Relaxed surfaces of Ag3Ni14Cu10 (P-3m1)

Miller indices refer to the conventional cell with roughly a = 4.9 Å, c = 14.9 Å. A slab's termination, or an adsorbate's site, needn't be the most stable one. Unless it was free, the lattice is the bulk crystal's, which may come from another functional.

A (0001) slab (3 Ag, 10 Cu and 14 Ni atoms, net moment 7.1 μB), relaxed in r2SCAN with the first 12 atoms held:
27
Lattice="4.9374 0 0 -2.4687 4.2759 0 0 0 27.0925" pbc="T T F"
Ni 1.235 0.713 11.337
Ni 3.702 0.713 11.337
Ni 2.469 2.85 11.337
Cu 0 2.851 11.31
Ni 0 1.426 13.331
Ni -1.233 3.563 13.331
Ni 1.233 3.563 13.331
Cu 2.469 1.425 13.358
Cu 0 0 15.409
Cu 2.469 0.003 15.405
Cu 1.237 2.136 15.405
Cu 3.7 2.136 15.405
Ni 0 1.425 7.231
Ni 2.469 1.425 7.226
Ni -1.235 3.563 7.231
Ni 1.235 3.563 7.231
Cu 0 0 9.274
Cu 2.469 0.004 9.263
Cu 1.238 2.136 9.263
Cu 3.7 2.136 9.263
Ni 0 2.851 17.392
Ni 1.233 0.712 17.46
Ni 3.704 0.712 17.46
Ni 2.469 2.852 17.46
Ag 0 0 19.727
Ag 2.469 1.425 19.714
Ag 0 2.851 19.907
